Relaxed structures from a DFT study of the aqueous equilibrium [Al(H2O)6]³⁺ + CH3O3S⁻ ⇌ [Al(CH3O3S)(H2O)5]²⁺ + H2O; ligand, in any protonation state: methanesulfonate

They can include metastable forms and fragments. Learned potentials proposed many of the starting structures.

A dissolved species (1 Al, 1 C, 13 H, 8 O and 1 S atoms, charge +2, singlet), relaxed in B3LYP-D4 in a continuum of water:
24
pbc="F F F"
Al 0.919 0.144 0.142
O -0.742 0.862 -0.274
S -2.189 0.676 0.13
C -2.846 -0.471 -1.037
O -2.896 1.93 0.004
O -2.24 0.058 1.458
H -2.272 -1.403 -0.968
H -3.9 -0.641 -0.777
H -2.759 -0.028 -2.038
O 2.672 -0.537 0.49
O 0.46 -1.632 -0.449
O 1.578 1.838 0.766
O 1.476 0.6 -1.619
O 0.356 -0.264 1.91
H 2.846 -1.492 0.538
H 3.272 -0.089 1.11
H 0.001 -2.255 0.14
H 0.133 -1.786 -1.352
H 1.68 2.573 0.137
H 1.219 2.21 1.59
H 2.282 0.228 -2.016
H 0.83 0.757 -2.328
H 0.748 -1.001 2.408
H -0.629 -0.278 2.032

A dissolved species (1 Al, 1 C, 13 H, 8 O and 1 S atoms, charge +2, singlet), relaxed in B3LYP-D4 in a continuum of water:
24
pbc="F F F"
Al -0.378 -0.476 0.619
O -0.514 0.125 -1.133
S 0.407 0.373 -2.309
C 0.89 2.063 -2.173
O -0.323 0.194 -3.544
O 1.606 -0.458 -2.164
H 1.557 2.284 -3.018
H -0.015 2.682 -2.22
H 1.41 2.198 -1.217
O -1.875 0.625 1.035
O 0.829 0.941 1.105
O -1.592 -1.919 0.243
O -0.337 -1.065 2.443
O 1.084 -1.598 0.169
H 1.755 -1.831 0.832
H 1.734 0.758 1.411
H -2.1 0.861 1.951
H -2.497 -1.904 0.599
H 0.363 -0.788 3.059
H 0.509 1.726 1.58
H -2.141 1.359 0.456
H 1.538 -1.354 -0.68
H -1.284 -2.841 0.259
H -0.626 -1.957 2.698

A dissolved species (1 Al, 1 C, 13 H, 8 O and 1 S atoms, charge +2, singlet), relaxed in B3LYP-D4 in a continuum of water:
24
pbc="F F F"
Al -0.281 0.183 -0.802
O -0.626 -0.809 0.731
S -0.508 -0.625 2.229
C 1.095 -1.227 2.649
O -0.556 0.806 2.542
O -1.5 -1.438 2.898
H 1.216 -1.116 3.735
H 1.151 -2.284 2.358
H 1.841 -0.631 2.109
O 1.565 0.446 -0.329
O -0.753 1.789 0.09
O 0.149 -1.449 -1.678
O 0.062 1.12 -2.44
O -2.104 -0.024 -1.371
H 2.276 -0.071 -0.744
H 1.919 1.328 -0.122
H -0.402 2.648 -0.196
H -0.709 1.734 1.081
H 0.615 -1.466 -2.531
H 0.4 -2.244 -1.176
H 0.84 1.696 -2.542
H -0.66 1.499 -2.97
H -2.328 -0.608 -2.116
H -2.7 0.743 -1.407

A dissolved species (1 Al, 1 C, 13 H, 8 O and 1 S atoms, charge +2, singlet), relaxed in B3LYP-D4 in a continuum of water:
24
pbc="F F F"
Al -0.823 -0.111 -0.411
O 1.028 -0.045 -0.397
S 2.206 -0.479 0.454
C 2.784 1.014 1.192
O 3.246 -1.027 -0.386
O 1.728 -1.364 1.52
H 3.098 1.695 0.391
H 1.963 1.448 1.779
H 3.632 0.757 1.84
O -0.783 -1.734 -1.433
O -0.958 1.597 0.46
O -0.898 -1.082 1.237
O -0.895 0.848 -2.07
O -2.734 -0.163 -0.424
H -1.512 -2.376 -1.379
H 0.038 -2.23 -1.589
H -0.225 1.996 0.959
H -1.788 1.86 0.894
H 0 -1.336 1.578
H -1.399 -0.708 1.982
H -0.62 0.421 -2.899
H -0.615 1.779 -2.111
H -3.24 -0.861 0.027
H -3.233 0.102 -1.216

A dissolved species with 12 outer waters (1 Al, 1 C, 37 H, 20 O and 1 S atoms, charge +2, singlet), relaxed in B3LYP-D4 in a continuum of water:
60
pbc="F F F"
Al -0.025 0.195 0.312
O 0.144 -0.629 2.008
S 0.205 -0.315 3.473
C 1.821 -0.805 3.976
O 0.07 1.123 3.698
O -0.768 -1.133 4.186
H 1.915 -0.606 5.052
H 1.937 -1.877 3.768
H 2.549 -0.215 3.405
O 1.816 0.759 0.342
O -0.545 1.821 1.145
O 0.561 -1.469 -0.414
O -0.271 0.924 -1.413
O -1.87 -0.382 0.237
H 2.437 0.202 -0.205
H 1.992 1.688 0.041
H -0.399 2.722 0.701
H -0.346 1.891 2.103
H 0.487 -1.579 -1.398
H 0.16 -2.293 0.002
H 0.51 1.05 -2.016
H -0.945 1.637 -1.606
H -2.109 -0.827 -0.634
H -2.152 -1.017 0.962
O 1.94 1.209 -2.874
H 2.548 0.522 -2.506
H 2.008 1.165 -3.84
O 6.092 -0.139 -1.154
H 6.351 0.183 -0.275
H 6.432 0.532 -1.768
O 3.413 -0.526 -1.38
H 3.272 -1.48 -1.468
H 4.393 -0.394 -1.298
O 2.257 3.122 -0.918
H 3.098 3.601 -0.873
H 2.257 2.638 -1.775
O -0.531 -3.561 0.755
H -0.927 -4.192 0.135
H -1.291 -3.167 1.248
O -3.687 1.772 0.088
H -3.107 0.99 0.222
H -4.541 1.409 -0.192
O -5.02 -2.953 2.641
H -5.257 -3.762 2.16
H -5.687 -2.303 2.368
O -2.462 -2.15 2.115
H -2.048 -1.88 2.959
H -3.389 -2.432 2.316
O -0.203 4.061 -0.12
H -0.84 3.857 -0.838
H 0.686 3.869 -0.499
O -2.412 -1.575 -2.053
H -1.555 -1.601 -2.534
H -3.008 -1.061 -2.619
O 0.202 -1.66 -3.073
H 0.594 -0.865 -3.471
H 0.559 -2.409 -3.576
O -2.063 2.836 -1.788
H -2.465 2.955 -2.662
H -2.784 2.519 -1.182
